Relaxed point defects in Al2Ge2O7 (P-31m)

Each is one defect in a periodic cell, named by the atoms that it adds and removes. Nearby atoms may have rearranged, and its site needn't be the most stable one. Unless it was free, the lattice is the bulk crystal's, which may come from another functional.

O in place of one Al atom (Al15Ge16O57, charge -4, atomic moments summing to 0.9 μB), loosely relaxed in r2SCAN:
88
Lattice="-4.8162 -8.3418 0 -9.6323 0 0 0 0 -13.4445" pbc="T T T"
Al -12.162 -6.893 -13.415
Al -9.596 -5.573 -13.364
Al -9.596 -2.812 -13.44
Al -2.391 -1.408 -13.412
Al -7.083 -6.894 -13.226
O -5.593 -4.225 -12.492
O -3.257 -2.823 -12.511
O -10.448 -6.945 -12.358
O -8.052 -2.716 -12.379
O -10.459 -1.518 -12.351
O -5.64 -1.529 -12.433
O -7.975 -0.033 -12.445
O -10.338 -4.171 -12.335
O -3.154 -0.076 -12.321
O -12.763 -5.734 -12.155
O -8.095 -5.642 -12.207
O -5.781 -7.004 -11.987
Ge -12.046 -4.223 -11.793
Ge -7.185 -4.162 -11.809
Ge -4.843 -0.084 -11.808
Ge -9.618 -0.049 -11.749
O -7.033 -4.042 -10.056
O -2.461 -3.869 -10.056
O -9.322 -0.276 -10.022
O -4.909 -0.171 -10.049
Ge -2.408 -4.152 -8.363
Ge -9.599 -0.009 -8.35
Ge -7.18 -4.134 -8.341
Ge -4.824 -0.052 -8.34
O -8.903 -4.19 -7.866
O -6.473 -8.33 -7.757
O -8.789 -6.93 -7.765
O -11.211 -5.632 -7.784
O -13.608 -6.891 -7.704
O -6.363 -5.608 -7.731
O -4.052 -4.174 -7.659
O -11.195 -2.715 -7.717
O -6.317 -2.693 -7.729
O -3.968 -1.466 -7.665
O -8.772 -1.432 -7.677
O -6.482 -0.022 -7.675
Al -12.038 -6.958 -6.68
Al -7.214 -6.916 -6.67
Al -9.59 -5.555 -6.742
Al -9.579 -2.801 -6.713
Al -2.381 -1.395 -6.681
Al -4.832 -5.538 -6.615
Al -4.823 -2.807 -6.594
Al -7.218 -1.439 -6.624
O -10.359 -4.187 -5.765
O -8.01 -2.841 -5.807
O -7.939 -8.337 -5.658
O -10.453 -6.884 -5.688
O -5.628 -6.927 -5.662
O -8.062 -5.582 -5.705
O -10.453 -1.463 -5.684
O -12.85 -5.622 -5.628
O -5.591 -4.165 -5.597
O -3.213 -2.734 -5.584
O -5.624 -1.425 -5.586
O -7.956 -0.004 -5.588
Ge -9.604 -8.3 -5.008
Ge -11.971 -4.188 -5.015
Ge -9.643 -0.035 -4.987
Ge -7.256 -4.207 -4.68
O -11.561 -4.318 -3.358
O -7.809 -3.104 -3.358
O -9.565 -8.13 -3.306
O -6.781 -5.316 -3.279
O -0.31 -0.197 -3.312
Ge -7.274 -4.147 -1.93
Ge -14.409 -8.328 -1.599
Ge -9.572 -8.294 -1.56
Ge -11.979 -4.168 -1.649
O -4.035 -4.028 -1.411
O -13.466 -6.947 -1.235
O -6.388 -2.756 -1.092
O -3.927 -1.423 -1.054
O -11.248 -8.336 -1.013
O -8.865 -4.215 -0.98
O -11.144 -2.703 -1.035
O -8.785 -1.474 -1.021
O -6.415 -8.283 -0.877
O -8.712 -6.883 -0.918
O -11.189 -5.6 -0.929
O -6.453 -5.462 -0.806
Al -4.813 -2.983 -0.163
Al -7.186 -1.431 -0.051

O in place of one Ge atom (Al16Ge15O57, charge +2), loosely relaxed in r2SCAN:
88
Lattice="-4.8162 -8.3418 0 -9.6323 0 0 0 0 -13.4445" pbc="T T T"
Al -12.081 -6.969 -13.41
Al -4.808 -5.543 -13.426
Al -4.865 -2.796 -13.408
Al -7.275 -1.411 -13.421
O -8.087 -5.665 -12.468
O -10.388 -4.148 -12.476
O -8.13 -2.771 -12.453
O -3.219 -0.015 -12.516
O -10.506 -6.906 -12.406
O -3.276 -5.613 -12.364
O -5.597 -4.228 -12.355
O -3.231 -2.703 -12.415
O -5.702 -1.462 -12.37
O -7.905 -0.018 -12.358
O -5.713 -7.121 -12.349
O -0.873 -1.14 -12.296
O -5.074 -8.328 -11.928
Ge -7.299 -4.207 -11.801
Ge -2.411 -4.167 -11.792
Ge -4.848 -0.008 -11.794
O -9.411 -8.311 -10.101
O -7.469 -4.216 -10.095
O -11.839 -4.039 -10.092
O -13.748 -7.181 -9.332
Ge -12.007 -4.171 -8.383
Ge -7.248 -4.189 -8.39
Ge -9.693 -0.147 -8.355
Ge -4.791 -0.001 -8.394
O -8.786 -1.531 -7.852
O -1.713 -0.041 -7.859
O -11.289 -8.338 -7.802
O -13.616 -6.928 -7.804
O -11.191 -5.628 -7.76
O -6.382 -5.627 -7.784
O -4.064 -4.192 -7.816
O -6.392 -2.739 -7.811
O -3.97 -1.459 -7.775
O -8.79 -6.901 -7.739
O -8.89 -4.187 -7.703
O -11.186 -2.737 -7.721
Al -4.813 -2.782 -6.771
Al -7.194 -1.406 -6.766
Al -11.949 -6.957 -6.709
Al -7.227 -6.943 -6.734
Al -9.61 -5.57 -6.695
Al -4.842 -5.501 -6.727
Al -9.634 -2.827 -6.674
Al -2.421 -1.427 -6.711
O -5.613 -6.924 -5.781
O -7.982 0 -5.803
O -10.44 -6.909 -5.66
O -12.886 -5.651 -5.74
O -8.034 -5.626 -5.661
O -5.551 -4.152 -5.726
O -8.049 -2.709 -5.679
O -3.253 -2.749 -5.7
O -5.646 -1.451 -5.737
O -10.444 -1.429 -5.705
O -3.11 -0.013 -5.708
O -10.377 -4.196 -5.634
Ge -14.423 -8.337 -5.073
Ge -7.208 -4.163 -5.074
Ge -2.436 -4.199 -5.075
Ge -4.786 -0.034 -5.097
O -14.265 -8.242 -3.359
O -7.005 -4.215 -3.365
O -2.556 -4.228 -3.359
O -4.76 -0.15 -3.391
Ge -4.846 -8.334 -1.652
Ge -7.196 -4.216 -1.663
Ge -4.904 -0.042 -1.69
Ge -2.456 -4.176 -1.649
O -8.88 -6.918 -1.111
O -8.905 -4.234 -1.141
O -4.07 -1.489 -1.061
O -6.559 -0.025 -1.061
O -1.72 -0.022 -1.102
O -6.385 -5.672 -0.989
O -11.269 -5.629 -1.031
O -4.112 -4.172 -0.998
O -6.433 -2.759 -0.994
O -1.591 -2.708 -1.039
O -8.877 -1.436 -0.97
O -4.046 -6.927 -0.922
Al -7.335 -6.997 -0.109
Al -9.604 -2.884 -0.131
Al -2.522 -1.383 -0.108
Al -9.681 -5.596 -0.044

O in place of one Ge atom (Al16Ge15O57, charge -2), loosely relaxed in r2SCAN:
88
Lattice="-4.8162 -8.3418 0 -9.6323 0 0 0 0 -13.4445" pbc="T T T"
Al -7.203 -6.963 -13.443
Al -9.641 -2.765 -13.433
Al -7.242 -1.375 -13.438
Al -2.394 -1.392 -13.438
O -12.727 -8.303 -12.475
O -4.797 -8.296 -12.515
O -5.635 -6.856 -12.477
O -12.851 -5.576 -12.453
O -0.901 -1.549 -12.462
O -7.987 -8.338 -12.424
O -10.461 -6.887 -12.413
O -8.05 -5.625 -12.404
O -10.359 -4.192 -12.407
O -5.548 -4.169 -12.412
O -8.042 -2.743 -12.42
O -3.267 -2.726 -12.407
O -5.655 -1.446 -12.406
Ge -9.639 -8.338 -11.799
Ge -7.216 -4.175 -11.798
Ge -2.396 -4.152 -11.805
O -9.663 -8.338 -10.074
O -4.821 -8.331 -10.124
O -12.034 -4.167 -10.079
O -7.202 -4.198 -10.072
Ge -0.001 0 -8.478
Ge -7.224 -4.172 -8.355
Ge -2.41 -4.175 -8.361
Ge -4.816 -0.001 -8.356
O -8.797 -6.895 -7.744
O -3.991 -6.913 -7.654
O -11.204 -5.62 -7.745
O -6.395 -5.611 -7.717
O -8.897 -4.173 -7.746
O -4.081 -4.172 -7.745
O -6.389 -2.724 -7.743
O -1.579 -2.735 -7.725
O -8.807 -1.432 -7.657
O -3.982 -1.45 -7.746
O -6.476 -0.002 -7.718
O -1.654 -0.002 -7.657
Al -12.065 -6.962 -6.698
Al -7.205 -6.971 -6.696
Al -9.633 -5.563 -6.713
Al -4.812 -5.589 -6.698
Al -9.628 -2.757 -6.701
Al -4.817 -2.783 -6.712
Al -7.25 -1.383 -6.696
Al -2.389 -1.375 -6.701
O -10.474 -6.887 -5.667
O -8.066 -5.629 -5.666
O -3.236 -5.607 -5.668
O -10.358 -4.171 -5.67
O -5.543 -4.173 -5.666
O -8.053 -2.74 -5.662
O -3.249 -2.715 -5.67
O -5.658 -1.458 -5.665
O -3.162 -0.003 -5.664
O -5.663 -6.879 -5.598
O -0.847 -1.468 -5.603
O -7.941 -0.002 -5.598
Ge -7.218 -4.184 -5.067
Ge -2.402 -4.162 -5.076
Ge -4.83 -0.002 -5.068
Ge -9.634 -0.004 -5.012
O -12.075 -4.234 -3.367
O -7.246 -4.139 -3.354
O -4.761 -0.001 -3.356
O -9.639 -0.022 -3.29
Ge -9.607 -8.339 -1.636
Ge -12.049 -4.189 -1.648
Ge -7.232 -4.152 -1.633
Ge -9.63 0 -1.532
O -11.278 -8.339 -1.07
O -6.536 -8.341 -1.078
O -13.58 -6.842 -1.105
O -11.183 -5.628 -1.061
O -6.395 -5.599 -1.061
O -4.096 -4.159 -1.061
O -11.217 -2.748 -1.086
O -8.769 -1.489 -1.072
O -8.784 -6.879 -1.046
O -8.904 -4.171 -1.037
O -6.381 -2.707 -1.043
O -3.975 -1.457 -1.04
Al -12.04 -6.941 -0.02
Al -9.623 -5.562 -0.005
Al -4.802 -5.561 -0.02
Al -4.82 -2.777 -0.005

O in place of one Ge atom (Al16Ge15O57, charge -4), loosely relaxed in r2SCAN:
88
Lattice="-4.8162 -8.3418 0 -9.6323 0 0 0 0 -13.4445" pbc="T T T"
Al -12.026 -6.972 -13.269
Al -7.309 -6.913 -13.318
Al -4.844 -5.555 -13.269
Al -7.153 -1.444 -13.311
O -0.132 -0.219 -12.756
O -0.861 -1.483 -12.575
O -8.219 -8.323 -12.523
O -8.273 -5.555 -12.514
O -10.393 -4.099 -12.529
O -7.92 -2.938 -12.52
O -3.174 -2.704 -12.524
O -5.493 -1.595 -12.505
O -10.42 -6.668 -12.427
O -5.385 -4.013 -12.42
O -3.226 -5.584 -12.279
O -6.069 -6.261 -12.116
O -7.209 -0.041 -12.116
Ge -10.025 -8.317 -11.865
Ge -7.012 -4.502 -11.866
Ge -2.374 -4.108 -11.837
O -9.636 -8.337 -10.123
O -7.241 -4.179 -10.125
O -11.9 -3.93 -10.094
O -0.092 -0.133 -10.14
Ge -0.033 -0.05 -8.496
Ge -7.233 -4.201 -8.417
Ge -2.399 -4.153 -8.395
Ge -4.84 -0.017 -8.416
O -11.216 -5.624 -7.793
O -4.082 -4.182 -7.796
O -6.416 -2.748 -7.756
O -8.808 -6.928 -7.749
O -4.009 -6.94 -7.703
O -6.407 -5.64 -7.735
O -8.893 -4.179 -7.738
O -1.585 -2.742 -7.662
O -3.991 -1.447 -7.744
O -6.5 -0.023 -7.737
O -8.825 -1.453 -7.629
O -1.666 -0.025 -7.626
Al -4.833 -2.793 -6.751
Al -12.088 -6.983 -6.729
Al -7.215 -6.99 -6.684
Al -9.639 -5.579 -6.745
Al -4.824 -5.616 -6.729
Al -9.633 -2.765 -6.656
Al -7.265 -1.398 -6.689
Al -2.398 -1.381 -6.657
O -10.494 -6.895 -5.718
O -8.078 -5.645 -5.688
O -3.244 -5.614 -5.725
O -10.366 -4.197 -5.667
O -5.545 -4.191 -5.722
O -3.273 -2.732 -5.673
O -5.67 -1.475 -5.695
O -5.657 -6.902 -5.589
O -8.055 -2.758 -5.625
O -7.969 -0.007 -5.592
O -3.183 -0.012 -5.621
O -0.846 -1.46 -5.529
Ge -7.205 -4.216 -5.068
Ge -2.418 -4.182 -5.084
Ge -4.872 -0.007 -5.068
Ge -4.814 -8.336 -4.859
O -9.861 -8.326 -3.376
O -7.084 -4.34 -3.376
O -2.513 -4.323 -3.392
O -14.396 -8.257 -3.132
Ge -2.404 -4.154 -1.659
Ge -9.628 -8.322 -1.637
Ge -7.213 -4.15 -1.636
O -8.814 -6.827 -1.183
O -8.947 -4.152 -1.232
O -6.325 -2.701 -1.174
O -1.552 -2.679 -1.207
O -3.944 -1.481 -1.228
Ge -0.02 -0.031 -1.237
O -6.631 -8.253 -1.085
O -11.253 -5.622 -1.081
O -4.063 -4.212 -1.072
O -8.652 -1.526 -1.079
O -11.265 -8.322 -1.003
O -6.396 -5.57 -1.005
O -3.97 -6.871 -0.794
Al -9.674 -5.51 -0.151
Al -4.756 -2.787 -0.143
Al -9.541 -2.785 -0.046
Al -2.462 -1.311 -0.049

O in place of one Ge atom (Al16Ge15O57, charge +1, atomic moments summing to 0.9 μB), loosely relaxed in r2SCAN:
88
Lattice="-4.8162 -8.3418 0 -9.6323 0 0 0 0 -13.4445" pbc="T T T"
Al -12.063 -6.974 -13.409
Al -4.827 -5.608 -13.391
Al -4.852 -2.815 -13.41
Al -7.25 -1.406 -13.417
O -8.094 -5.648 -12.471
O -10.391 -4.141 -12.46
O -3.237 -0.014 -12.522
O -5.773 -7.083 -12.381
O -10.479 -6.885 -12.415
O -8.112 -2.752 -12.421
O -3.252 -2.727 -12.41
O -5.671 -1.482 -12.367
O -0.939 -1.287 -12.396
O -3.271 -5.631 -12.346
O -5.593 -4.24 -12.342
O -7.776 -0.022 -12.349
O -0.311 -0.034 -11.994
Ge -7.295 -4.206 -11.807
Ge -2.415 -4.175 -11.801
Ge -4.852 -0.004 -11.81
O -9.427 -8.282 -10.102
O -7.485 -4.244 -10.092
O -11.845 -4.057 -10.089
O -13.738 -7.159 -9.337
Ge -9.612 -8.338 -8.4
Ge -12.014 -4.177 -8.387
Ge -7.254 -4.19 -8.395
Ge -9.699 -0.144 -8.403
O -8.792 -1.524 -7.868
O -1.713 -0.037 -7.876
O -11.293 -8.334 -7.798
O -13.624 -6.935 -7.791
O -6.384 -5.623 -7.78
O -4.071 -4.193 -7.808
O -6.395 -2.738 -7.811
O -3.977 -1.458 -7.783
O -8.798 -6.897 -7.734
O -11.197 -5.628 -7.746
O -8.894 -4.187 -7.698
O -11.192 -2.738 -7.728
Al -4.817 -2.78 -6.767
Al -7.2 -1.401 -6.769
Al -11.959 -6.959 -6.7
Al -7.228 -6.94 -6.74
Al -9.617 -5.568 -6.686
Al -4.845 -5.505 -6.72
Al -9.64 -2.821 -6.683
Al -2.422 -1.423 -6.726
O -5.62 -6.925 -5.781
O -7.99 -0.003 -5.799
O -12.89 -5.647 -5.734
O -8.038 -5.622 -5.656
O -5.56 -4.149 -5.72
O -8.055 -2.704 -5.689
O -3.254 -2.747 -5.705
O -10.449 -1.424 -5.722
O -5.648 -1.445 -5.736
O -3.109 -0.01 -5.725
O -10.445 -6.91 -5.648
O -10.383 -4.19 -5.63
Ge -14.432 -8.337 -5.063
Ge -7.217 -4.156 -5.062
Ge -2.441 -4.194 -5.061
Ge -4.779 -0.034 -5.088
O -14.286 -8.247 -3.356
O -7.047 -4.17 -3.356
O -2.588 -4.233 -3.353
O -4.681 -0.174 -3.389
Ge -4.852 -0.041 -1.679
Ge -4.841 -8.34 -1.624
Ge -7.22 -4.202 -1.638
Ge -2.464 -4.179 -1.631
O -8.853 -6.896 -1.125
O -8.92 -4.183 -1.105
O -1.599 -2.716 -1.055
O -4.043 -1.504 -1.063
O -6.509 -0.022 -1.072
O -1.728 -0.02 -1.127
O -6.393 -5.658 -1.007
O -11.256 -5.623 -1.037
O -4.117 -4.204 -0.982
O -6.417 -2.763 -0.988
O -8.83 -1.439 -1.009
O -4.016 -6.929 -0.947
Al -7.311 -6.995 -0.083
Al -9.67 -5.567 -0.05
Al -2.495 -1.386 -0.071
Al -9.636 -2.786 -0.049

O in place of one Ge atom (Al16Ge15O57, charge -1, atomic moments summing to 0.8 μB), loosely relaxed in r2SCAN:
88
Lattice="-4.8162 -8.3418 0 -9.6323 0 0 0 0 -13.4445" pbc="T T T"
Al -7.212 -6.946 -13.416
Al -4.814 -5.54 -13.442
Al -9.662 -2.739 -13.407
Al -7.264 -1.351 -13.419
Al -2.402 -1.375 -13.412
O -12.728 -8.264 -12.407
O -7.99 -8.316 -12.402
O -10.475 -6.864 -12.413
O -5.647 -6.809 -12.375
O -8.064 -5.605 -12.396
O -3.235 -5.562 -12.442
O -10.371 -4.179 -12.408
O -5.562 -4.144 -12.407
O -8.063 -2.712 -12.4
O -3.289 -2.708 -12.401
O -0.938 -1.562 -12.397
O -5.676 -1.423 -12.404
O -4.8 -8.235 -12.297
Ge -9.655 -8.317 -11.806
Ge -7.231 -4.151 -11.802
Ge -2.407 -4.129 -11.812
O -9.674 -8.326 -10.081
O -12.045 -4.183 -10.086
O -7.206 -4.188 -10.076
O -9.308 -0.515 -10.081
Ge -12.031 -4.173 -8.376
Ge -7.223 -4.168 -8.364
Ge -9.603 -0.046 -8.424
Ge -4.821 -0.006 -8.37
O -13.618 -6.92 -7.767
O -8.793 -6.901 -7.763
O -11.197 -5.624 -7.76
O -6.386 -5.621 -7.756
O -4.073 -4.176 -7.764
O -3.978 -1.454 -7.764
O -1.645 -0.006 -7.77
O -8.89 -4.175 -7.743
O -11.192 -2.732 -7.746
O -6.386 -2.728 -7.74
O -8.787 -1.459 -7.671
O -6.485 -0.014 -7.733
Al -12.045 -6.963 -6.727
Al -7.21 -6.964 -6.735
Al -9.626 -5.571 -6.718
Al -4.81 -5.58 -6.737
Al -9.623 -2.787 -6.69
Al -4.809 -2.79 -6.719
Al -7.222 -1.4 -6.683
Al -2.395 -1.391 -6.732
O -10.464 -6.9 -5.684
O -5.645 -6.905 -5.685
O -12.873 -5.627 -5.711
O -8.052 -5.633 -5.683
O -10.366 -4.183 -5.67
O -5.541 -4.185 -5.684
O -3.238 -2.728 -5.69
O -5.64 -1.457 -5.666
O -0.84 -1.452 -5.66
O -3.139 -0.007 -5.706
O -12.773 -8.34 -5.65
O -8.05 -2.741 -5.649
Ge -7.209 -4.193 -5.059
Ge -2.414 -4.183 -5.079
Ge -4.803 -0.001 -5.069
Ge -0.001 -0.004 -5.032
O -9.548 -8.327 -3.358
O -2.49 -4.258 -3.372
O -7.212 -4.193 -3.346
O -0.033 0 -3.314
Ge -9.626 -8.321 -1.631
Ge -4.831 -8.324 -1.57
Ge -2.431 -4.166 -1.648
Ge -7.237 -4.146 -1.621
O -11.304 -8.319 -1.061
O -3.983 -6.85 -1.06
O -11.202 -5.608 -1.058
O -4.109 -4.145 -1.053
O -1.597 -2.722 -1.082
O -6.516 -8.319 -1.026
O -8.791 -6.868 -1.035
O -6.4 -5.593 -1.027
O -8.91 -4.142 -1.03
O -6.406 -2.687 -1.039
O -8.802 -1.441 -1.027
O -3.985 -1.429 -1.026
Al -12.055 -6.917 -0.009
Al -9.634 -5.542 -0.009
Al -4.837 -2.755 -0.007

O in place of one Ge atom (Al16Ge15O57, charge -3, atomic moments summing to 0.9 μB), loosely relaxed in r2SCAN:
88
Lattice="-4.8162 -8.3418 0 -9.6323 0 0 0 0 -13.4445" pbc="T T T"
Al -7.266 -6.884 -13.351
Al -7.207 -1.449 -13.411
Al -12.104 -7.004 -13.345
Al -4.848 -5.492 -13.301
O -0.167 -0.219 -12.717
O -7.927 -2.976 -12.566
O -10.423 -4.137 -12.497
O -3.189 -2.662 -12.476
O -10.435 -1.504 -12.545
O -5.574 -1.408 -12.485
O -10.506 -6.876 -12.391
O -8.311 -5.63 -12.413
O -5.406 -3.956 -12.383
O -7.771 -0.099 -12.397
O -3.156 0.001 -12.422
O -3.24 -5.585 -12.316
O -6.041 -6.234 -12.163
Ge -7.033 -4.508 -11.853
Ge -9.637 -8.308 -11.82
Ge -2.418 -4.111 -11.813
O -0.087 -0.116 -10.151
O -7.26 -4.179 -10.125
O -2.305 -3.943 -10.084
O -4.825 -0.04 -10.084
Ge -9.654 -0.045 -8.505
Ge -12.029 -4.159 -8.378
Ge -7.225 -4.196 -8.411
Ge -4.81 -0.02 -8.37
O -8.793 -6.912 -7.754
O -11.201 -5.626 -7.789
O -4.076 -4.182 -7.781
O -6.398 -2.748 -7.752
O -13.628 -6.94 -7.708
O -6.398 -5.635 -7.739
O -8.885 -4.183 -7.737
O -11.208 -2.746 -7.667
O -3.979 -1.464 -7.734
O -6.478 -0.026 -7.735
O -8.815 -1.448 -7.644
O -1.655 -0.026 -7.642
Al -12.073 -6.981 -6.735
Al -7.2 -6.987 -6.695
Al -9.629 -5.573 -6.731
Al -4.813 -5.613 -6.733
Al -9.622 -2.768 -6.671
Al -4.821 -2.802 -6.727
Al -7.255 -1.403 -6.698
Al -2.384 -1.387 -6.664
O -10.484 -6.898 -5.712
O -12.866 -5.619 -5.723
O -8.065 -5.648 -5.667
O -10.358 -4.195 -5.656
O -5.537 -4.198 -5.705
O -3.257 -2.736 -5.651
O -5.662 -1.474 -5.664
O -3.17 -0.014 -5.663
O -5.649 -6.899 -5.605
O -8.049 -2.755 -5.648
O -7.948 -0.009 -5.602
O -10.468 -1.466 -5.544
Ge -12.041 -4.191 -5.072
Ge -7.203 -4.206 -5.073
Ge -4.846 -0.003 -5.081
Ge -14.435 -8.338 -4.925
O -9.568 -8.211 -3.381
O -12.132 -4.388 -3.372
O -7.107 -4.142 -3.37
O -14.388 -8.239 -3.196
Ge -9.661 -8.322 -1.654
Ge -2.421 -4.189 -1.648
Ge -7.247 -4.109 -1.636
Ge -9.633 -0.016 -1.374
O -8.974 -4.214 -1.196
O -1.57 -2.713 -1.168
O -11.327 -8.332 -1.109
O -6.581 -8.263 -1.067
O -6.329 -2.67 -1.141
O -8.731 -1.55 -1.126
O -3.957 -1.436 -1.135
O -8.835 -6.889 -1.042
O -11.269 -5.655 -1.032
O -6.434 -5.532 -1.015
O -4.074 -4.163 -1.035
O -4.04 -6.834 -0.882
Al -9.711 -5.567 -0.06
Al -9.556 -2.84 -0.062
Al -4.781 -2.725 -0.074
Al -2.403 -1.351 -0.075

O in place of one Ge atom (Al16Ge15O57, charge +3, atomic moments summing to 0.8 μB), loosely relaxed in r2SCAN:
88
Lattice="-4.8162 -8.3418 0 -9.6323 0 0 0 0 -13.4445" pbc="T T T"
Al -12.053 -6.955 -13.395
Al -4.787 -5.514 -13.441
Al -4.852 -2.799 -13.423
Al -7.242 -1.432 -13.408
O -3.251 -0.018 -12.573
O -8.084 -5.671 -12.5
O -10.382 -4.153 -12.475
O -10.485 -6.902 -12.401
O -3.271 -5.608 -12.357
O -5.589 -4.235 -12.368
O -8.116 -2.782 -12.434
O -3.234 -2.709 -12.445
O -5.68 -1.474 -12.367
O -5.862 -7.161 -12.253
O -7.81 -0.028 -12.303
O -1.023 -1.135 -12.23
O -5.342 -8.322 -11.776
Ge -7.289 -4.228 -11.806
Ge -2.407 -4.158 -11.794
Ge -4.846 -0.012 -11.789
O -9.342 -8.34 -10.105
O -7.449 -4.329 -10.102
O -11.87 -3.968 -10.097
O -4.145 -7.169 -9.341
Ge -9.599 -8.326 -8.404
Ge -11.999 -4.156 -8.391
Ge -7.228 -4.202 -8.402
Ge -9.706 -0.14 -8.353
O -8.79 -1.526 -7.865
O -11.286 -8.327 -7.837
O -13.614 -6.92 -7.819
O -11.177 -5.618 -7.784
O -6.369 -5.629 -7.769
O -4.055 -4.187 -7.816
O -6.379 -2.74 -7.84
O -3.966 -1.439 -7.752
O -1.719 -0.037 -7.824
O -8.776 -6.899 -7.736
O -8.874 -4.176 -7.709
O -11.187 -2.723 -7.712
Al -4.8 -2.798 -6.788
Al -7.199 -1.401 -6.813
Al -11.947 -6.949 -6.733
Al -7.213 -6.938 -6.714
Al -9.604 -5.559 -6.707
Al -4.831 -5.503 -6.721
Al -9.628 -2.81 -6.676
Al -2.406 -1.417 -6.673
O -12.785 -8.34 -5.825
O -5.6 -6.92 -5.758
O -12.872 -5.645 -5.754
O -5.629 -1.431 -5.801
O -10.434 -6.896 -5.693
O -8.03 -5.613 -5.666
O -10.368 -4.187 -5.651
O -5.541 -4.142 -5.729
O -8.028 -2.7 -5.698
O -3.25 -2.744 -5.691
O -10.425 -1.419 -5.688
O -3.105 -0.001 -5.658
Ge -14.392 -8.327 -5.059
Ge -7.197 -4.154 -5.077
Ge -2.425 -4.197 -5.081
Ge -4.793 -0.01 -5.097
O -7 -4.209 -3.37
O -2.512 -4.248 -3.365
O -5.068 -0.184 -3.417
O -14.205 -8.252 -3.34
Ge -7.183 -4.222 -1.67
Ge -2.432 -4.176 -1.658
Ge -4.923 -0.047 -1.715
Ge -0.016 -0.002 -1.642
O -8.88 -6.922 -1.167
O -8.891 -4.238 -1.149
O -4.064 -1.49 -1.108
O -1.705 -0.026 -1.1
O -6.362 -5.682 -1.001
O -11.262 -5.634 -1.03
O -4.096 -4.169 -1.025
O -6.425 -2.764 -0.995
O -1.566 -2.708 -1.046
O -6.556 -0.026 -1.029
O -8.879 -1.411 -0.881
O -4.061 -6.974 -0.818
Al -7.351 -6.994 -0.154
Al -9.672 -5.598 -0.058
Al -9.583 -2.907 -0.126
Al -2.527 -1.395 -0.138

Al in place of one O atom (Al17Ge16O55, charge +1), loosely relaxed in r2SCAN:
88
Lattice="-4.8162 -8.3418 0 -9.6323 0 0 0 0 -13.4445" pbc="T T T"
Al -9.613 -5.58 -13.411
Al -4.797 -2.801 -13.421
Al -2.392 -1.408 -13.437
Al -7.167 -7.003 -13.295
Al -4.787 -5.63 -13.312
O -7.909 -0.023 -12.466
O -10.454 -6.906 -12.399
O -10.334 -4.174 -12.427
O -8.078 -2.671 -12.423
O -3.233 -2.738 -12.394
O -10.459 -1.498 -12.443
O -5.658 -1.474 -12.442
O -5.56 -7.03 -12.261
O -12.836 -5.646 -12.337
O -3.135 -0.04 -12.309
O -8.04 -5.62 -12.224
O -5.546 -4.18 -12.238
Ge -12 -4.172 -11.799
Ge -7.252 -4.101 -11.79
Ge -4.837 -0.033 -11.795
Ge -9.5 -0.199 -11.618
O -11.826 -4.064 -10.087
O -5.096 -0.149 -10.087
O -7.594 -3.496 -10.04
Al -8.526 -1.85 -9.756
Ge -5.368 -7.372 -8.899
Ge -9.662 -8.315 -8.382
Ge -2.426 -4.14 -8.379
Ge -7.261 -4.104 -8.318
O -8.689 -1.628 -8.038
O -6.396 -5.604 -7.929
O -11.34 -8.325 -7.783
O -6.556 -8.22 -7.793
O -8.839 -6.854 -7.797
O -4.051 -6.777 -7.775
O -11.239 -5.593 -7.766
O -8.94 -4.191 -7.788
O -4.098 -4.119 -7.781
O -6.352 -2.696 -7.773
O -1.574 -2.686 -7.802
O -3.993 -1.409 -7.775
Al -12.102 -6.935 -6.779
Al -9.649 -2.744 -6.776
Al -7.248 -1.359 -6.757
Al -2.392 -1.329 -6.797
Al -7.287 -6.942 -6.69
Al -9.691 -5.552 -6.718
Al -4.795 -5.502 -6.676
Al -4.798 -2.726 -6.71
O -12.841 -8.331 -5.774
O -8.073 -5.561 -5.752
O -0.813 -1.387 -5.799
O -7.986 -8.325 -5.697
O -10.504 -6.889 -5.704
O -5.702 -6.813 -5.695
O -3.246 -5.587 -5.678
O -10.38 -4.132 -5.686
O -5.597 -4.131 -5.733
O -8.073 -2.707 -5.714
O -3.227 -2.684 -5.713
O -5.678 -1.419 -5.673
Ge -9.65 -8.314 -5.062
Ge -4.859 -8.28 -5.124
Ge -7.245 -4.146 -5.056
Ge -2.416 -4.132 -5.066
O -4.896 -8.3 -3.393
O -9.502 -8.179 -3.352
O -2.582 -4.155 -3.353
O -7.151 -4.374 -3.347
Ge -4.826 -8.329 -1.658
Ge -9.567 -8.32 -1.635
Ge -7.177 -4.249 -1.622
Ge -2.439 -4.201 -1.637
O -11.262 -8.34 -1.088
O -11.213 -2.749 -1.071
O -8.785 -1.46 -1.112
O -6.479 -8.341 -0.992
O -13.61 -6.897 -1.019
O -11.189 -5.627 -1.035
O -8.841 -4.211 -1.001
O -6.37 -2.784 -1.021
O -3.963 -1.455 -1.027
O -8.737 -6.906 -0.93
O -6.37 -5.641 -0.862
O -4.085 -4.219 -0.943
Al -9.64 -2.784 -0.074
Al -7.204 -1.379 -0.089
Al -12.021 -6.967 -0.013
